Relaxed structures: amorphous SiO2/HfO2 with an oxide layer of 50% Gd and 50% Mg

Each slab has the added oxide between SiO2 below and HfO2 above. Learned potentials melted, quenched and relaxed it. DFT then relaxed only its middle, for up to 12 steps.

A slab (Gd4Hf24Mg4O106Si24), relaxed in r2SCAN:
162
Lattice="10.5 0 0 0 10.5 0 0 0 29" pbc="T T F"
O 0.8 4.905 5.386
O 2.121 7.28 5.37
O 0.813 2.128 5.731
O 10.127 7.461 5.741
O 3.674 9.359 5.675
O 4.831 1.484 5.78
O 3.021 3.514 5.847
Si 0.868 6.426 5.954
O 6.137 9.443 6.011
Si 1.425 3.586 6.135
O 0.05 10.174 6.144
Si 3.241 7.932 6.342
Si 4.831 10.38 6.254
Si 4.372 2.923 6.535
O 5.405 4.219 6.52
O 4.287 6.705 6.526
Si 9.913 8.779 6.695
O 6.742 6.724 6.763
Si 0.687 0.964 6.881
O 8.355 8.876 6.925
Si 6.857 8.357 7.006
Si 5.452 5.758 7.133
O 2.126 0.716 7.624
O 1.055 6.288 7.572
O 1.073 3.748 7.71
O 4.603 10.493 7.846
O 2.691 8.242 7.859
O 10.264 1.556 8.105
O 4.023 2.496 8.078
O 0.096 8.623 8.157
Si 3.498 0.993 8.476
Si 1.317 7.613 8.462
O 6.269 8.581 8.492
O 5.309 5.519 8.74
Si 0.381 2.865 8.864
O 7.54 4.554 9.487
O 9.983 3.879 9.693
Si 5.97 4.505 9.849
O 1.444 2.199 9.921
O 5.604 2.921 9.935
Si 6.562 9.23 9.935
O 6.286 0.336 10.038
O 3.681 0.98 10.139
O 1.478 7.617 10.071
O 8.108 8.809 10.234
Si 8.813 4.662 10.465
O 9.125 6.252 10.639
Si 5.393 1.52 10.721
O 1.494 10.194 10.924
Si 2.115 1.191 11.021
O 5.645 8.5 11.057
Si 8.796 7.729 11.225
O 5.689 5.166 11.28
Si 1.247 8.607 11.383
O 10.15 8.392 11.785
O 8.499 3.875 11.85
O 5.379 1.647 12.261
O 2.425 1.909 12.368
O 7.687 7.523 12.453
Si 6.047 8.06 12.564
O 2.105 8.244 12.656
Si 5.126 5.285 12.788
O 3.807 4.44 13.043
O 9.749 1.772 13.063
Si 9.465 3.39 13.085
O 0.266 4.264 13.057
O 5.077 6.867 13.078
Mg 2.018 3.626 13.2
O 6.114 9.143 13.681
O 6.271 4.665 13.822
Si 9.893 0.671 14.235
Gd 4.708 2.562 14.19
O 8.852 9.947 14.215
Mg 8.39 8 14.325
O 0.899 0.071 14.48
O 8.575 3.572 14.48
Gd 1.739 8.117 14.805
O 3.985 0.637 14.946
Si 7.504 4.758 14.882
O 8.327 6.126 15.031
O 2.263 2.808 15.076
O 6.511 1.737 15.161
O 1.629 5.93 15.19
O 10.169 8.072 15.579
Gd 5.893 10.127 15.602
Hf 2.286 0.87 15.761
O 9.532 1.257 15.763
O 4.398 4.052 16.011
Mg 10.272 5.998 15.99
O 7.543 8.498 16.085
O 7.11 4.272 16.38
Hf 2.328 4.489 16.352
Hf 9.082 9.679 16.415
Hf 7.818 2.319 16.518
O 2.591 9.371 16.456
O 0.503 4.331 17.104
O 7.503 0.407 17.201
Mg 7.73 6.853 17.16
O 3.24 5.891 17.498
O 2.449 1.095 17.741
O 5.045 10.026 17.663
Hf 5.119 4.375 17.784
O 6.043 6.201 17.796
O 9.512 6.27 17.757
O 6.14 2.52 18.066
O 8.984 2.651 18.233
O 9.95 9.895 18.158
O 3.378 3.493 18.439
Hf 3.085 9.643 18.429
O 1.702 8.148 18.82
Hf 6.169 0.712 18.851
Hf 9.882 4.457 18.884
O 7.695 8.044 18.941
Hf 9.865 1.105 19.272
Hf 2.797 6.539 19.255
O 4.264 8.075 19.259
Gd 9.921 7.762 19.373
Hf 2.53 2.134 19.532
O 0.666 2.775 19.465
Hf 6.051 7.171 19.513
O 4.269 0.609 19.748
O 0.94 5.646 19.74
O 1.223 0.312 19.817
O 7.997 0.477 19.812
O 8.238 5.33 19.788
O 4.611 5.531 19.786
O 2.765 3.913 21.362
O 6.262 3.915 21.363
O 9.764 3.909 21.366
O 2.764 9.161 21.378
O 6.262 9.162 21.378
O 9.763 9.158 21.376
O 2.764 1.187 21.565
O 6.267 1.187 21.567
O 9.765 1.182 21.57
O 2.764 6.439 21.562
O 6.269 6.439 21.567
O 9.766 6.437 21.563
Hf 1.015 5.324 21.848
Hf 4.515 5.327 21.848
Hf 1.016 0.073 21.861
Hf 4.515 0.074 21.861
Hf 8.014 0.072 21.863
Hf 8.017 5.325 21.851
Hf 2.766 2.663 22.947
Hf 6.265 2.663 22.948
Hf 9.766 2.658 22.949
Hf 2.765 7.906 22.957
Hf 6.267 7.908 22.959
Hf 9.767 7.905 22.957
O 1.018 3.953 23.318
O 4.511 3.955 23.318
O 8.011 3.952 23.32
O 1.015 9.2 23.333
O 4.514 9.2 23.333
O 8.01 9.199 23.334
O 1.016 1.515 23.379
O 4.515 1.516 23.378
O 8.015 1.513 23.383
O 1.014 6.759 23.378
O 4.515 6.76 23.377
O 8.02 6.759 23.381

A slab (Gd4Hf24Mg4O106Si24), relaxed in r2SCAN:
162
Lattice="10.5 0 0 0 10.5 0 0 0 29" pbc="T T F"
O 8.537 1.519 5.44
O 7.318 6.586 5.542
O 7.627 9.33 5.476
O 8.149 4.062 5.715
O 9.685 7.836 5.672
O 0.241 3.421 5.782
O 1.026 5.926 5.946
Si 9.214 2.897 6.099
O 5.529 4.662 6.087
Si 8.112 7.9 6.106
Si 7.677 0.293 6.17
O 2.837 4.144 6.334
Si 7.079 5.138 6.276
Si 0.442 7.311 6.525
O 6.146 0.677 6.604
Si 1.261 4.443 6.584
O 1.574 8.473 6.79
Si 4.309 4.074 7.012
O 4.557 2.524 7.325
O 8.451 0.153 7.588
O 9.367 2.627 7.697
O 7.882 7.853 7.727
Si 5.653 1.527 7.923
O 7.405 5.312 7.868
O 10.353 6.924 7.975
O 3.285 7.091 8.088
O 0.984 4.418 8.203
Si 2.449 8.462 8.174
O 4.376 4.827 8.447
Si 8.473 1.536 8.457
O 7.002 2.208 8.527
O 3.362 9.729 8.522
Si 7.291 6.694 8.716
O 5.745 7.101 8.864
Si 4.351 6.326 9.023
O 5.082 0.765 9.271
Si 0.119 7.499 9.486
O 1.514 8.335 9.473
O 9.15 0.943 9.793
Si 0.543 4.554 9.79
Si 4.057 10.192 9.935
O 9.611 8.675 9.998
O 8.035 6.499 10.092
O 9.809 3.708 10.296
O 0.355 6.139 10.284
O 4.033 6.316 10.637
O 1.786 4.022 10.708
O 4.762 8.893 10.672
Si 9.575 10.149 10.671
O 3.095 0.276 11.12
Mg 3.546 4.345 11.09
O 0.506 0.053 11.305
Si 7.631 6.151 11.609
Si 4.763 7.55 11.6
O 6.813 1.831 11.81
O 7.384 4.571 11.793
O 8.371 10.079 11.782
Mg 0.207 3.032 11.878
O 6.228 6.93 11.932
O 4.904 3.69 12.148
Si 1.812 0.47 12.174
Si 6.437 3.349 12.34
Si 7.981 0.953 12.544
O 8.772 6.834 12.505
O 9.268 1.897 12.726
O 1.778 2.003 12.706
O 4.082 7.679 13.022
O 1.856 10.066 13.533
O 0.228 4.022 13.676
O 6.86 3.23 13.924
O 7.514 0.517 14.09
Si 8.87 7.13 14.104
Mg 2.02 3.097 14.36
O 10.399 6.691 14.484
O 8.858 8.738 14.518
Gd 3.867 9.549 14.46
Gd 8.993 2.824 14.715
O 6.128 8.868 14.656
Si 0.404 5.191 14.834
O 7.635 6.396 14.804
Gd 5.426 6.599 14.844
Si 7.508 9.609 14.97
O 1.957 5.006 15.184
O 4.515 1.135 15.26
O 4.842 4.433 15.328
Mg 0.673 10.216 15.252
Hf 5.719 2.684 15.523
O 9.883 1.103 15.698
O 3.782 7.831 15.668
O 9.772 4.627 15.899
O 2.34 2.561 16.24
O 2.318 10.051 16.325
O 7.502 2.427 16.442
O 7.732 9.821 16.594
Gd 3.29 4.617 17.01
Hf 3.326 1.086 17.1
O 4.801 2.705 17.427
O 4.987 6.432 17.369
Hf 8.855 1.076 17.467
O 10.096 9.782 17.535
O 2.34 6.503 17.585
O 10.135 6.576 17.626
Hf 3.618 8.032 17.63
O 4.63 9.905 17.559
O 7.668 6.466 17.692
O 9.758 2.886 17.791
Hf 8.958 4.853 17.772
Hf 8.791 8.169 17.892
O 7.17 1.101 18.746
O 1.926 1.167 18.699
O 7.255 4.317 18.782
O 1.865 4.405 18.847
Hf 6.087 6.266 18.988
Hf 1.022 6.424 19.035
O 2.058 8.413 19.033
Hf 0.744 2.829 19.1
Hf 5.945 2.83 19.074
O 7.306 8.524 19.093
Hf 0.822 9.94 19.112
Hf 5.928 9.993 19.062
O 9.944 1.048 19.52
O 4.833 4.638 19.502
O 9.979 4.764 19.534
O 4.791 8.034 19.453
O 4.723 1.156 19.587
O 10.007 8.183 19.564
O 5.901 2.891 21.15
O 5.899 9.902 21.148
O 0.654 2.886 21.17
O 0.652 6.391 21.173
O 5.899 6.395 21.152
O 0.654 9.893 21.172
O 3.37 6.395 21.35
O 3.372 2.893 21.354
O 8.627 2.888 21.358
O 8.627 6.392 21.36
O 3.37 9.894 21.352
O 8.626 9.891 21.356
Hf 4.489 1.144 21.632
Hf 4.488 4.644 21.633
Hf 4.487 8.146 21.631
Hf 9.744 1.14 21.652
Hf 9.741 4.639 21.655
Hf 9.742 8.142 21.655
Hf 7.149 2.889 22.739
Hf 7.15 6.393 22.739
Hf 7.15 9.893 22.737
Hf 1.909 2.89 22.752
Hf 1.909 6.392 22.753
Hf 1.909 9.892 22.753
O 0.613 1.144 23.13
O 5.857 1.149 23.109
O 0.612 4.641 23.129
O 5.856 4.646 23.106
O 0.613 8.143 23.13
O 5.857 8.151 23.102
O 3.058 1.141 23.17
O 8.299 1.139 23.171
O 3.056 4.644 23.168
O 8.296 4.639 23.17
O 3.057 8.142 23.169
O 8.297 8.143 23.172

A slab (Gd4Hf24Mg4O106Si24), relaxed in r2SCAN:
162
Lattice="10.5 0 0 0 10.5 0 0 0 29" pbc="T T F"
O 0.289 7.352 5.418
O 8.168 8.371 5.417
O 5.524 9.154 5.548
O 7.539 0.433 5.577
O 8.546 5.795 5.626
O 2.95 8.216 5.623
O 7.878 3.098 5.952
Si 9.219 7.242 5.951
Si 7.068 9.426 6.019
O 3.415 0.221 6.279
O 9.895 1.526 6.346
O 10.325 4.081 6.323
Si 1.636 7.568 6.345
Si 4.06 9.236 6.278
Si 8.732 4.411 6.445
Si 8.265 1.59 6.454
O 1.94 2.366 6.472
Si 0.412 2.685 6.888
O 2.099 6.208 7.118
Si 2.875 1.327 7.323
O 1.203 8.597 7.535
O 9.375 7.399 7.569
O 7.112 9.356 7.651
O 4.313 8.902 7.829
O 7.849 1.303 8.033
O 4.19 2.051 7.969
O 8.316 4.594 7.989
Si 10.303 8.498 8.332
O 9.588 9.929 8.282
O 1.874 0.763 8.513
O 0.317 2.795 8.517
O 5.764 4.244 8.518
O 3.12 4.274 8.543
Si 2.657 5.803 8.592
Si 8.041 10.284 8.618
Si 4.426 3.384 8.871
O 3.954 6.67 9.048
Si 7.294 4.312 9.206
Si 4.397 8.189 9.271
Si 0.763 1.627 9.518
O 1.419 5.895 9.627
O 0.024 8.096 9.869
O 7.84 3.024 10.043
O 5.8 8.263 10.017
O 9.828 1.093 10.12
O 7.363 5.549 10.244
O 7.621 10.023 10.151
O 3.335 8.892 10.337
O 4.387 3.281 10.461
Si 0.565 6.788 10.669
Mg 3.071 0.383 10.835
O 1.787 1.864 10.757
Si 9.006 2.302 10.957
Si 6.885 8.875 11.063
O 10.319 3.236 11.216
O 9.805 6.024 11.302
Si 8.186 6.096 11.541
O 7.826 7.684 11.596
O 1.639 7.286 11.777
O 4.396 1.277 11.92
Si 2.892 8.302 11.907
Si 4.128 2.883 12.004
O 8.331 1.85 12.319
Si 0.997 2.723 12.31
O 2.335 9.808 12.312
O 6.3 9.599 12.379
O 2.651 3.254 12.622
O 4.093 7.774 12.759
O 0.662 1.2 12.926
O 5.327 3.518 12.904
O 7.78 5.291 12.893
Gd 6.388 1.249 12.983
O 0.48 3.776 13.473
Si 1.424 10.421 13.57
Mg 5.47 8.631 13.889
O 0.613 9.059 13.956
Mg 9.368 4.664 14.228
Hf 5.993 5.012 14.248
O 9.764 6.702 14.371
O 2.35 0.511 14.706
O 6.055 6.936 14.706
Si 0.508 7.663 14.834
O 5.432 1.268 14.855
Gd 2.012 4.258 14.973
O 1.865 6.781 15.04
O 4.217 4.97 15.238
O 4.299 9.185 15.392
O 7.416 4.667 15.516
O 7.315 9.209 15.72
Gd 8.122 7.177 15.819
Hf 3.966 0.623 15.856
O 10.47 4.138 15.912
Gd 3.938 7.155 16.036
O 3.226 2.671 16.343
O 10.422 8.252 16.254
O 5.306 0.43 17.509
O 9.007 0.391 17.538
O 5.307 5.63 17.5
O 8.899 5.804 17.533
Hf 7.07 9.824 17.514
O 1.727 0.005 17.574
Mg 7.12 4.451 17.604
O 1.976 5.035 17.631
Hf 3.921 3.987 17.657
Hf 10.333 4.232 17.805
Hf 0.021 9.464 17.823
O 5.708 3.15 18.173
O 3.394 7.508 18.241
O 6.035 8.28 18.209
O 8.562 3.281 18.309
O 8.577 8.506 18.252
O 0.437 2.536 18.74
O 3.397 2.631 19.049
O 0.457 7.862 18.998
Hf 1.953 1.203 19.133
Hf 9.052 1.569 19.123
Hf 1.978 6.474 19.106
Hf 5.285 6.762 19.119
Hf 5.209 1.498 19.178
Hf 9.02 6.842 19.207
O 7.148 0.605 19.51
O 0.088 5.418 19.603
O 7.157 5.845 19.599
O 0.112 0.165 19.672
O 3.664 0.214 19.729
O 3.687 5.412 19.694
O 5.398 1.448 21.284
O 8.902 1.446 21.284
O 1.902 1.451 21.285
O 1.895 6.7 21.28
O 5.401 6.697 21.282
O 8.904 6.697 21.282
O 1.9 4.173 21.475
O 5.402 4.171 21.475
O 8.901 4.168 21.471
O 1.901 9.425 21.476
O 5.401 9.421 21.474
O 8.901 9.421 21.473
Hf 0.152 0.041 21.767
Hf 3.652 0.042 21.768
Hf 7.152 0.039 21.766
Hf 0.15 5.291 21.764
Hf 3.651 5.289 21.763
Hf 7.153 5.288 21.764
Hf 1.9 2.706 22.868
Hf 5.401 2.704 22.867
Hf 8.901 2.704 22.866
Hf 1.899 7.954 22.864
Hf 5.4 7.954 22.863
Hf 8.901 7.953 22.865
O 0.151 1.413 23.239
O 3.652 1.414 23.24
O 7.15 1.412 23.236
O 0.15 6.662 23.238
O 3.647 6.664 23.231
O 7.153 6.662 23.234
O 0.149 3.855 23.293
O 3.65 3.856 23.293
O 7.152 3.855 23.294
O 0.15 9.104 23.294
O 3.651 9.104 23.293
O 7.15 9.103 23.293

A slab (Gd4Hf24Mg4O106Si24), relaxed in r2SCAN:
162
Lattice="10.5 0 0 0 10.5 0 0 0 29" pbc="T T F"
O 8.62 4.161 5.358
O 5.714 4.137 5.55
O 0.747 5.16 5.516
O 2.702 7.331 5.643
O 5.277 7.773 5.829
O 3.892 2.138 5.977
Si 7.195 4.681 6.028
O 7.341 6.293 5.967
Si 10.064 4.243 6.177
Si 2.022 5.938 6.232
O 3.81 9.864 6.155
O 3.202 4.806 6.266
Si 4.367 3.67 6.4
Si 3.845 8.242 6.397
O 0.061 2.708 6.526
O 7.486 8.92 6.615
Si 6.628 7.547 6.683
O 9.301 0.423 6.796
Si 3.911 0.792 6.935
Si 8.727 9.537 7.447
O 9.757 8.275 7.529
O 7.202 4.192 7.566
O 9.688 4.899 7.628
O 1.394 6.51 7.615
Si 9.943 1.676 7.65
O 2.667 0.768 7.946
O 5.21 1.019 7.931
O 4.679 3.568 7.99
O 3.847 7.892 8.001
O 6.277 7.185 8.25
Si 0.535 7.675 8.335
Si 8.517 4.153 8.485
O 8.979 2.593 8.602
O 1.433 8.998 8.579
O 0.371 0.977 8.782
Si 5.148 2.332 8.918
O 8.257 10.079 8.897
Si 1.675 0.043 8.983
Si 4.896 7.31 9.108
O 10.391 7.018 9.641
O 6.502 2.992 9.653
O 8.78 4.786 9.959
O 5.593 8.474 10.092
O 4.312 6.347 10.254
O 4.604 1.838 10.387
Si 9.306 6.21 10.522
Si 8.142 10.354 10.508
O 7.921 7.011 10.567
O 1.867 10.472 10.585
O 7.187 1.024 11.086
Si 6.089 2.252 11.073
Si 6.66 7.838 11.138
O 9.649 10.394 11.109
O 2.289 6.836 11.426
O 7.54 9.172 11.567
Si 0.72 10.273 11.712
O 10.114 6.218 11.943
Si 3.943 6.954 11.878
O 5.87 6.862 12.158
O 0.497 8.671 12.237
Si 0.984 7.069 12.306
O 3.938 8.543 12.327
O 6.037 2.941 12.499
O 0.781 0.756 12.907
Mg 9.071 9.182 12.866
Mg 6.025 4.96 13.09
O 3.926 5.857 13.191
O 4.063 0.715 13.364
Si 3.923 9.6 13.624
O 1.412 6.611 13.81
O 7.667 4.764 14.018
Gd 6.257 0.934 14.088
O 8.293 10.464 14.111
O 2.349 4.039 14.229
Si 2.667 5.583 14.325
Gd 1.816 1.93 14.428
O 2.554 9.327 14.397
O 9.008 8.108 14.477
O 5.327 9.344 14.453
Mg 8.341 6.364 14.912
Si 8.662 9.461 15.376
O 10.274 2.128 15.542
Gd 8.596 3.521 15.542
Gd 1.365 8.178 15.743
O 9.883 5.528 15.821
O 2.934 6.268 15.773
O 7.038 1.798 15.924
O 6.832 6.661 16.057
Mg 5.713 8.339 16.102
O 10.123 9.739 16.076
O 2.072 1.316 16.45
O 7.411 9.429 16.406
Hf 10.492 0.958 17.228
O 2.554 9.154 17.279
O 5.087 9.855 17.515
O 4.902 1.846 17.628
O 8.245 4.501 17.577
O 4.876 7.235 17.59
Hf 6.664 0.708 17.662
O 1.552 4.658 17.682
Hf 10.175 5.748 17.73
Hf 3.265 0.575 17.848
O 4.942 4.748 17.758
Hf 6.666 6.063 17.919
O 1.077 7.197 17.875
Hf 3.212 6.003 17.95
O 8.698 0.304 18.108
O 8.792 7.165 18.091
O 10.186 2.562 18.5
O 1.262 0.324 18.609
O 6.859 2.228 19.058
Hf 4.939 3.274 19.091
Hf 1.617 8.81 19.117
Hf 8.367 8.867 19.123
O 3.077 2.242 19.171
Hf 1.484 3.417 19.212
Hf 4.926 8.577 19.175
Hf 8.421 3.411 19.256
O 6.675 7.527 19.321
O 3.191 7.406 19.417
O 3.199 4.71 19.642
O 6.647 10.015 19.586
O 6.761 4.701 19.669
O 10.167 4.779 19.65
O 10.207 9.196 19.69
O 3.384 9.972 19.676
O 1.468 3.522 21.289
O 4.966 3.527 21.287
O 8.475 3.522 21.289
O 1.471 8.771 21.297
O 4.97 8.775 21.295
O 8.479 8.77 21.298
O 1.467 0.799 21.492
O 4.968 0.801 21.486
O 8.471 0.797 21.491
O 1.469 6.049 21.49
O 8.472 6.05 21.487
O 4.971 6.053 21.482
Hf 3.22 4.939 21.771
Hf 6.72 4.94 21.77
Hf 10.221 4.936 21.775
Hf 3.217 10.187 21.779
Hf 6.719 10.188 21.779
Hf 10.22 10.185 21.783
Hf 1.468 2.276 22.877
Hf 4.967 2.277 22.871
Hf 8.469 2.274 22.875
Hf 1.471 7.522 22.881
Hf 4.972 7.523 22.877
Hf 8.473 7.521 22.88
O 3.217 3.571 23.245
O 6.717 3.57 23.241
O 3.219 1.131 23.302
O 6.717 1.13 23.299
O 10.217 1.128 23.305
O 10.218 3.57 23.251
O 3.224 6.376 23.299
O 6.721 6.377 23.298
O 10.22 6.375 23.303
O 3.219 8.819 23.253
O 6.722 8.819 23.251
O 10.224 8.817 23.26

A slab (Gd4Hf24Mg4O106Si24), relaxed in r2SCAN:
162
Lattice="10.5 0 0 0 10.5 0 0 0 29" pbc="T T F"
O 6.755 5.609 5.442
O 3.919 6.022 5.433
O 9.316 6.219 5.45
O 10.026 8.776 5.449
O 8.464 3.611 5.617
O 1.366 6.71 5.615
O 8.96 0.891 5.831
Si 8.218 5.173 6.016
Si 10.4 7.28 6.017
O 2.693 2.35 6.129
Si 5.292 5.45 6.116
O 5.055 3.831 6.183
O 0.951 0.298 6.296
Si 9.948 10.167 6.299
Si 8.991 2.382 6.536
Si 2.692 6.386 6.467
O 4.995 1.237 6.824
Si 4.161 2.634 6.801
O 0.071 2.704 6.808
Si 1.38 1.749 6.895
O 3.12 7.67 7.361
O 5.299 9.043 7.435
O 5.401 6.365 7.483
O 2.547 5.173 7.56
O 8.339 5.241 7.635
O 10.437 7.407 7.647
O 9.418 9.768 7.797
Si 5.199 0.071 7.95
O 8.08 2.36 7.89
Si 4.609 7.704 8.018
O 3.86 3.095 8.323
O 1.715 1.569 8.458
Si 9.597 8.398 8.647
O 6.625 0.3 8.657
O 3.906 0.121 8.928
Si 3.162 4.442 8.888
O 8.208 7.57 8.916
Si 7.291 1.71 9.122
Si 8.342 5.941 9.075
O 6.219 2.851 9.508
Si 2.722 1.016 9.632
O 4.465 7.678 9.603
O 4.524 4.956 9.67
O 7.146 5.296 9.962
O 2.127 4.254 10.055
O 10.354 8.459 10.064
Si 5.909 4.274 10.21
O 9.639 5.882 10.159
O 8.252 1.427 10.369
O 1.679 0.09 10.553
O 3.457 1.772 10.877
Si 9.96 7.282 11.12
Si 4.488 7.961 11.192
O 0.523 2.381 11.394
O 5.626 9.112 11.372
Mg 3.563 3.631 11.54
Si 0.783 0.859 11.698
Gd 0.609 4.481 11.676
O 5.575 3.984 11.769
O 8.578 7.702 11.844
Si 8.454 1.068 11.925
O 3.119 8.546 11.853
O 9.833 0.2 12.026
O 4.727 6.641 12.093
O 0.586 6.794 12.14
Mg 3.417 0.025 12.174
O 7.29 0.194 12.546
O 2.528 4.781 12.726
O 8.407 2.464 12.782
Si 6.058 9.709 12.846
O 1.741 0.704 13.061
Gd 2.67 6.825 13.326
Si 8.204 7.769 13.429
Gd 5.971 5.388 13.455
O 4.798 10.392 13.505
O 6.742 8.439 13.652
O 10.225 4.062 13.798
O 8.042 6.217 13.922
Si 9.146 2.891 14.161
O 9.371 8.565 14.205
O 9.893 1.576 14.763
O 4.42 6.516 14.82
Hf 1.278 1.268 14.929
O 5.327 4.176 15.23
O 8.251 3.565 15.336
Gd 9.61 5.473 15.464
O 2.096 2.82 15.711
O 0.919 7.018 15.654
Si 4.452 5.327 15.926
Hf 10.256 8.69 15.94
O 1.287 10.068 15.871
O 2.917 5.194 16.464
O 8.645 7.18 16.53
Mg 7.316 3.149 17.031
O 5.378 5.647 17.325
O 9.061 9.614 17.324
O 6.075 1.548 17.53
Hf 1.887 3.524 17.531
O 0.35 5.031 17.452
Hf 1.826 6.696 17.646
O 1.066 1.652 17.8
Hf 7.188 6.784 17.813
O 0.775 8.47 17.792
O 6.364 8.718 17.788
O 8.565 1.865 17.936
Mg 1.843 10.243 17.907
O 8.07 4.866 17.977
O 3.41 7.795 18.039
Hf 7.437 0.096 18.087
O 3.643 3.087 18.339
O 3.642 10.473 18.649
O 2.625 5.268 18.917
Hf 4.792 1.626 19.029
Hf 4.764 8.759 19.048
Hf 10.06 1.524 19.139
Hf 4.546 5.001 19.148
Hf 9.706 5.254 19.152
Hf 9.809 8.719 19.179
O 8.515 7.088 19.272
O 0.237 3.449 19.569
O 0.532 6.802 19.557
O 5.673 6.814 19.581
O 0.681 10.311 19.627
O 8.639 10.378 19.642
O 5.984 10.458 19.646
O 5.771 3.436 19.657
O 4.622 1.642 21.254
O 9.872 1.647 21.251
O 4.626 5.142 21.254
O 9.876 5.148 21.253
O 4.628 8.648 21.257
O 9.879 8.64 21.254
O 1.897 1.641 21.447
O 1.901 5.142 21.449
O 7.151 5.143 21.448
O 1.906 8.641 21.448
O 7.153 8.64 21.45
O 7.147 1.643 21.45
Hf 0.783 3.392 21.735
Hf 6.033 3.393 21.738
Hf 0.785 6.893 21.738
Hf 6.037 6.892 21.738
Hf 0.786 10.39 21.734
Hf 6.034 10.391 21.739
Hf 3.368 1.64 22.836
Hf 8.618 1.642 22.836
Hf 3.368 5.14 22.838
Hf 8.62 5.143 22.837
Hf 3.372 8.641 22.839
Hf 8.622 8.641 22.838
O 4.66 3.392 23.206
O 9.91 3.395 23.204
O 4.663 6.889 23.207
O 9.914 6.892 23.21
O 4.663 10.393 23.212
O 9.912 10.394 23.202
O 2.219 3.39 23.264
O 7.47 3.394 23.265
O 2.222 6.892 23.268
O 7.473 6.892 23.267
O 2.221 10.39 23.263
O 7.472 10.391 23.264

A slab (Gd4Hf24Mg4O106Si24), relaxed in r2SCAN:
162
Lattice="10.5 0 0 0 10.5 0 0 0 29" pbc="T T F"
O 10.09 9.16 5.342
O 9.346 1.275 5.426
O 10.116 6.56 5.411
O 9.196 4.045 5.557
O 2.081 8.043 5.651
Si 0.441 7.893 5.923
O 7.469 5.895 6.092
Si 9.2 10.285 6.117
Si 9.087 5.543 6.202
O 4.703 9.292 6.241
O 7.614 9.796 6.214
Si 9.341 2.633 6.346
O 5.853 1.203 6.408
O 4.55 5.86 6.398
Si 3.198 8.731 6.723
Si 6.062 10.117 6.753
O 5.995 3.833 6.869
Si 6.083 5.442 6.865
O 0.166 2.857 7.249
O 8.076 2.392 7.326
O 2.293 9.936 7.317
Si 6.465 2.39 7.351
O 10.027 10.475 7.523
Si 3.392 6.002 7.599
O 0.282 7.858 7.564
O 1.754 5.787 7.666
O 9.614 5.577 7.779
O 3.493 7.612 7.876
Si 1.002 10.329 8.217
O 6.267 6.156 8.308
Si 0.398 6.431 8.375
O 6.15 9.936 8.369
O 3.85 4.76 8.569
O 1.461 1.271 8.798
Si 0.568 2.601 8.791
O 6.029 2.026 8.868
O 1.579 3.683 9.426
Si 6.248 0.595 9.585
O 0.899 9.452 9.616
O 9.743 2.467 9.777
Si 6.755 6.245 9.789
Si 3.095 4.095 9.876
O 0.205 6.373 9.938
O 8.09 7.176 9.938
O 7.146 4.748 10.286
O 7.696 0.801 10.397
O 4.049 2.966 10.496
O 4.99 0.443 10.573
O 5.577 6.778 10.766
Si 9.401 6.819 10.824
Si 8.838 1.84 10.982
O 2.877 5.238 10.983
O 2.277 7.789 11.136
Si 1.002 8.795 11.082
Si 4.239 1.639 11.465
O 10.005 8.156 11.479
O 2.697 1.256 11.775
Si 7.699 4.628 11.808
O 9.007 5.627 11.837
O 8.106 3.054 11.953
Si 2.549 6.423 12.002
O 9.757 1.231 12.17
Si 5.542 6.607 12.378
O 1.06 9.674 12.423
O 5.105 1.803 12.784
O 6.507 5.285 12.763
O 1.279 6.201 12.938
O 3.981 6.588 12.877
O 6.278 7.89 13.01
Hf 1.283 1.071 13.066
Mg 10.108 9.224 13.744
O 0.947 2.903 13.853
O 8.79 7.764 13.98
Mg 5.747 0.781 14.238
Si 7.279 8.301 14.226
Gd 8.904 2.261 14.281
O 9.082 4.694 14.328
Hf 10.496 6.178 14.537
O 7.186 9.877 14.549
O 2.273 0.277 14.584
O 10.209 0.456 14.743
O 0.829 8.112 14.919
O 6.975 2.006 15.337
Hf 2.749 8.956 15.256
O 4.654 9.826 15.311
Si 1.187 3.462 15.354
O 1.521 5.038 15.364
O 6.68 7.595 15.596
Gd 7.539 5.494 15.702
O 5.615 4.569 15.81
Mg 3.816 5.359 16.03
O 2.367 2.637 16.13
O 10.261 2.938 16.077
Mg 1.15 0.84 16.211
O 9.562 6.49 16.343
O 3.263 7.277 16.349
Hf 6.158 9.4 16.634
O 1.833 9.52 16.962
Gd 10.098 8.396 17.143
Gd 6.085 2.767 17.165
O 8.077 9.232 17.462
O 8.008 4.147 17.618
O 4.066 4.278 17.747
O 6.194 0.5 17.862
O 4.672 8.89 17.917
O 1.083 4.301 17.97
O 0.925 1.668 18.138
Hf 9.887 2.983 18.092
Hf 2.583 2.822 18.196
Hf 2.773 8.128 18.23
O 0.888 7.237 18.503
O 4.06 1.635 18.64
O 8.632 1.636 18.72
O 6.286 6.269 18.883
Hf 8.107 10.275 19.247
Hf 4.691 10.38 19.345
Hf 7.744 5.084 19.385
Hf 4.629 5.235 19.39
O 3.11 6.5 19.369
Hf 1.226 5.535 19.451
O 9.761 4.382 19.736
O 9.618 9.198 19.743
O 6.261 3.88 19.824
O 2.987 9.346 19.798
O 2.758 4.024 19.91
O 6.373 9.452 19.949
O 1.048 0.017 21.494
O 4.559 0.011 21.499
O 8.059 0.016 21.496
O 1.043 5.264 21.492
O 4.559 5.261 21.493
O 8.047 5.267 21.494
O 1.048 2.741 21.685
O 4.551 2.735 21.683
O 8.049 2.74 21.687
O 1.054 7.991 21.681
O 4.556 7.988 21.686
O 8.055 7.989 21.692
Hf 2.8 3.854 21.973
Hf 6.3 3.858 21.977
Hf 9.798 3.859 21.976
Hf 2.805 9.107 21.978
Hf 6.307 9.107 21.981
Hf 9.804 9.111 21.978
Hf 1.049 1.274 23.077
Hf 4.552 1.273 23.078
Hf 8.052 1.273 23.078
Hf 1.051 6.524 23.072
Hf 4.553 6.521 23.075
Hf 8.053 6.521 23.079
O 2.801 5.231 23.437
O 9.798 5.233 23.447
O 2.802 10.482 23.445
O 6.308 10.483 23.45
O 2.8 2.423 23.503
O 6.297 2.424 23.507
O 9.799 2.425 23.505
O 6.302 5.232 23.451
O 2.802 7.671 23.503
O 6.302 7.673 23.508
O 9.807 7.674 23.505
O 9.805 10.483 23.452
